Relaxed structures: Fm-3m Ir(111) on Im-3m Nb(100)

5 cells of Ir(111) on 3 of Nb(100), with [1-21] along [01-1]; the film is strained by +3.1% and −0.8% in the plane and −0.5% along its normal. The learned potential PET-MAD placed the film on the substrate, for up to three pairs of terminations. DFT then relaxed up to 6 Å on each side of the interface, with the rest of the substrate held and the rest of the film rigid, and the same atoms of each slab alone.

The interface (Ir30Nb21), relaxed in r2SCAN+rVV10:
51
Lattice="3.2942 3.2942 0 -6.5885 3.2942 0 0 0 36" pbc="T T F"
Nb -3.298 3.288 6.579
Nb -0.003 3.288 6.579
Nb -3.298 6.582 6.579
Nb -1.649 1.645 8.044
Nb -4.943 4.939 8.044
Nb -1.649 4.939 8.044
Nb 0.001 0.001 9.704
Nb -3.294 3.295 9.704
Nb 0.001 3.295 9.704
Nb -1.647 1.647 11.368
Nb 1.647 1.647 11.368
Nb -1.647 4.941 11.368
Nb 0.005 0.013 13.006
Nb -3.277 3.311 12.996
Nb 0.012 3.314 12.998
Nb 1.621 1.63 14.623
Nb -1.611 1.684 14.615
Nb -1.623 4.987 14.622
Nb 3.068 3.08 16.324
Nb -3.151 3.34 16.335
Nb 0.024 3.465 16.346
Ir -1.42 2.519 18.349
Ir -0.806 5.196 18.338
Ir 0.589 0.625 18.544
Ir 1.298 3.178 18.531
Ir -3.437 4.607 18.531
Ir -0.964 1.059 20.71
Ir -2.945 3.014 20.67
Ir -0.327 3.693 20.667
Ir -2.273 5.659 20.712
Ir 1.668 1.71 20.757
Ir -2.494 1.502 22.866
Ir 0.136 2.175 22.891
Ir 2.784 2.825 22.903
Ir -4.458 3.472 22.894
Ir -1.834 4.135 22.871
Ir 0.593 0.644 25.088
Ir -1.384 2.621 25.088
Ir 1.252 3.28 25.088
Ir -3.36 4.597 25.088
Ir -0.725 5.256 25.088
Ir -0.931 1.094 27.276
Ir 1.704 1.753 27.276
Ir -2.908 3.071 27.276
Ir -0.272 3.729 27.276
Ir -2.249 5.706 27.276
Ir -2.454 1.545 29.419
Ir 0.181 2.204 29.419
Ir 2.817 2.862 29.419
Ir -4.431 3.521 29.419
Ir -1.795 4.18 29.419

The strained slab of Fm-3m Ir(111) alone (Ir30), relaxed in r2SCAN+rVV10:
30
Lattice="3.2942 3.2942 0 -6.5885 3.2942 0 0 0 24" pbc="T T F"
Ir 0.564 0.58 6.583
Ir -1.413 2.557 6.583
Ir 1.223 3.215 6.583
Ir -3.389 4.533 6.583
Ir -0.754 5.192 6.583
Ir -0.959 1.047 8.721
Ir 1.676 1.706 8.721
Ir -2.936 3.023 8.721
Ir -0.301 3.682 8.721
Ir -2.277 5.659 8.721
Ir -2.49 1.494 10.909
Ir 0.146 2.153 10.909
Ir 2.781 2.812 10.909
Ir -4.466 3.471 10.909
Ir -1.831 4.13 10.909
Ir 0.599 0.634 13.113
Ir -1.378 2.61 13.113
Ir 1.258 3.269 13.113
Ir -3.354 4.587 13.113
Ir -0.719 5.246 13.113
Ir -0.925 1.083 15.302
Ir 1.71 1.742 15.302
Ir -2.902 3.06 15.302
Ir -0.266 3.719 15.302
Ir -2.243 5.695 15.302
Ir -2.449 1.534 17.445
Ir 0.187 2.193 17.445
Ir 2.822 2.852 17.445
Ir -4.425 3.511 17.445
Ir -1.79 4.169 17.445
